Relaxed structures: P63/m Si3N4(10-10) on Pnnm RuP2(010)

2 cells of Si3N4(10-10) on 3 of RuP2(010), with [0001] along [001]; the film is strained by +0.8% and −0.5% in the plane and −0.2% along its normal. The learned potential PET-MAD placed the film on the substrate, for up to three pairs of terminations. DFT then relaxed up to 6 Å on each side of the interface, with the rest of the substrate held and the rest of the film rigid, and the same atoms of each slab alone.

The interface (48 N, 48 P, 24 Ru and 36 Si atoms), relaxed in r2SCAN+rVV10:
156
Lattice="2.8889 0 0 0 15.3139 0 0 0 56" pbc="T T F"
P 0 4.296 7.361
P 0 9.4 7.361
P 0 14.505 7.361
Ru 1.442 2.588 8.159
Ru 1.442 7.692 8.159
Ru 1.442 12.797 8.159
P 0 0.857 8.812
P 0 5.961 8.812
P 0 11.066 8.812
P 1.446 3.389 10.251
P 1.446 8.493 10.251
P 1.446 13.598 10.251
Ru 0.001 0.003 11.023
Ru 0.001 5.107 11.023
Ru 0.001 10.212 11.023
P 1.447 1.716 11.739
P 1.447 6.821 11.739
P 1.447 11.925 11.739
P 0 4.277 13.206
P 0 9.381 13.206
P 0 14.486 13.206
Ru 1.444 2.552 13.95
Ru 1.444 7.657 13.95
Ru 1.444 12.762 13.95
P 0 0.828 14.694
P 0 5.932 14.694
P 0 11.037 14.694
P 1.444 3.38 16.151
P 1.444 8.485 16.151
P 1.444 13.589 16.151
Ru 0 0 16.896
Ru 0 5.105 16.896
Ru 0 10.209 16.896
P 1.444 1.724 17.64
P 1.444 6.829 17.64
P 1.444 11.934 17.64
P 0 4.277 19.097
P 0 9.381 19.097
P 0 14.486 19.097
Ru 1.444 2.552 19.841
Ru 1.444 7.657 19.841
Ru 1.444 12.762 19.841
P 0 0.828 20.585
P 0 5.932 20.585
P 0 11.037 20.585
P 1.444 3.38 22.043
P 1.444 8.485 22.043
P 1.444 13.589 22.043
Ru 0 0 22.787
Ru 0 5.105 22.787
Ru 0 10.209 22.787
P 1.444 1.724 23.531
P 1.444 6.829 23.531
P 1.444 11.934 23.531
P 2.878 4.227 24.954
P 0.03 9.374 24.972
P 2.879 14.472 24.981
Ru 1.42 2.511 25.736
Ru 1.485 7.662 25.715
Ru 1.428 12.747 25.756
P 0.04 5.904 26.386
P 2.836 0.812 26.476
P 0.057 11.014 26.491
P 1.403 3.357 27.92
P 1.589 8.598 27.871
P 1.324 13.704 27.901
Ru 0.012 5.13 28.495
Ru 0.188 10.288 28.72
Ru 2.64 0.043 28.759
P 1.518 6.829 29.053
P 1.675 11.98 29.15
P 1.135 1.773 29.427
Si 2.206 14.42 30.879
N 1.941 12.535 30.956
N 0.873 2.365 31.057
N 0.443 10.092 31.065
N 2.154 4.838 31.197
Si 1.968 6.596 31.186
Si 0.719 3.995 31.688
Si 0.503 11.644 31.664
N 0.765 14.83 31.814
N 0.514 7.236 31.854
Si 0.759 1.145 32.341
Si 0.517 8.944 32.289
N 2.199 1.392 33.227
N 1.965 9.074 33.225
N 0.676 4.088 33.439
N 0.569 11.86 33.402
Si 2.114 4.132 34.419
Si 2.023 11.823 34.399
Si 2.139 1.185 34.928
Si 2.017 8.85 34.907
N 0.688 0.348 35.365
N 2.076 5.572 35.421
N 0.578 8.008 35.367
N 2.068 13.239 35.43
N 2.104 2.793 35.523
N 2.04 10.472 35.507
Si 0.628 6.389 35.973
Si 0.628 14.046 35.973
Si 2.072 2.971 37.226
Si 2.072 10.628 37.226
N 0.628 3.786 37.728
N 0.628 6.591 37.691
N 0.628 11.443 37.728
N 0.628 14.248 37.691
N 2.072 1.374 37.906
N 2.072 9.031 37.906
Si 0.628 0.53 38.358
Si 0.628 8.187 38.358
Si 0.627 5.205 38.73
Si 0.627 12.862 38.73
N 2.071 5.181 39.682
N 2.071 12.838 39.682
N 0.627 0.356 40.083
N 0.627 8.013 40.083
Si 2.071 0.326 41.036
Si 2.071 7.983 41.036
Si 2.071 5.002 41.405
Si 2.071 12.659 41.405
N 0.626 4.155 41.854
N 0.626 11.812 41.854
N 2.072 1.744 42.041
N 2.072 9.401 42.041
N 2.071 6.598 42.075
N 2.071 14.255 42.075
Si 0.628 2.561 42.541
Si 0.628 10.217 42.541
Si 2.072 6.8 43.794
Si 2.072 14.457 43.794
N 0.628 2.767 44.267
N 0.628 7.61 44.291
N 0.628 10.424 44.267
N 0.628 15.267 44.291
N 2.071 5.21 44.481
N 2.071 12.867 44.481
Si 0.626 4.369 44.925
Si 0.626 12.026 44.925
Si 0.627 1.367 45.289
Si 0.627 9.024 45.289
N 2.072 1.311 46.239
N 2.072 8.968 46.239
N 0.627 4.243 46.659
N 0.627 11.9 46.659
Si 2.071 3.996 47.619
Si 2.071 11.653 47.619
Si 2.07 1.307 47.996
Si 2.07 8.964 47.996
N 0.626 0.356 48.408
N 0.626 8.013 48.408
Si 0.628 6.388 48.509
Si 0.628 14.045 48.509
N 2.072 5.575 48.555
N 2.072 13.232 48.555
N 2.067 2.775 48.691
N 2.067 10.432 48.691

The strained slab of P63/m Si3N4(10-10) alone (48 N and 36 Si atoms), relaxed in r2SCAN+rVV10:
84
Lattice="2.8889 0 0 0 15.3139 0 0 0 30.72" pbc="T T F"
N 0.65 0.045 6.603
N 0.649 2.846 6.552
N 0.649 7.702 6.603
N 0.65 10.503 6.552
Si 2.093 6.896 6.765
Si 2.094 14.553 6.765
N 2.093 5.269 6.895
N 2.094 12.926 6.896
Si 0.649 4.295 7.263
Si 0.65 11.952 7.263
Si 0.649 1.603 7.58
Si 0.65 9.26 7.58
N 2.093 1.283 8.548
N 2.094 8.939 8.548
N 0.649 4.236 9.02
N 0.65 11.893 9.02
Si 2.094 4.177 9.961
Si 2.094 11.834 9.961
Si 2.094 1.175 10.292
Si 2.094 8.832 10.292
N 0.649 0.331 10.748
N 0.65 7.988 10.748
N 2.094 2.771 10.976
N 2.094 5.584 10.97
N 2.094 10.428 10.976
N 2.094 13.241 10.97
Si 0.649 6.402 11.45
Si 0.649 14.059 11.45
Si 2.094 2.985 12.703
Si 2.094 10.641 12.703
N 0.649 3.799 13.205
N 0.65 6.604 13.168
N 0.649 11.456 13.205
N 0.65 14.261 13.168
N 2.094 1.387 13.383
N 2.094 9.044 13.383
Si 0.649 0.543 13.835
Si 0.649 8.2 13.835
Si 0.649 5.218 14.206
Si 0.649 12.875 14.206
N 2.093 5.194 15.159
N 2.093 12.851 15.159
N 0.648 0.369 15.559
N 0.648 8.026 15.559
Si 2.093 0.339 16.512
Si 2.093 7.996 16.512
Si 2.092 5.015 16.882
Si 2.092 12.672 16.882
N 0.647 4.168 17.331
N 0.647 11.825 17.331
N 2.094 1.757 17.518
N 2.094 9.414 17.518
N 2.093 6.611 17.552
N 2.093 14.268 17.552
Si 0.649 2.573 18.017
Si 0.649 10.23 18.017
Si 2.094 6.813 19.27
Si 2.094 14.47 19.27
N 0.65 2.78 19.743
N 0.65 10.437 19.743
N 0.649 7.623 19.768
N 0.649 15.28 19.768
N 2.092 5.223 19.957
N 2.092 12.88 19.957
Si 0.648 4.382 20.402
Si 0.648 12.039 20.402
Si 0.649 1.38 20.765
Si 0.649 9.037 20.765
N 2.093 1.324 21.715
N 2.093 8.981 21.715
N 0.648 4.256 22.135
N 0.648 11.913 22.135
Si 2.093 4.009 23.095
Si 2.093 11.666 23.095
Si 2.092 1.32 23.472
Si 2.092 8.977 23.472
N 0.647 0.369 23.885
N 0.647 8.026 23.885
N 2.094 5.588 24.031
Si 0.65 6.402 23.985
N 2.094 13.245 24.031
Si 0.65 14.058 23.985
N 2.089 2.788 24.168
N 2.089 10.445 24.168
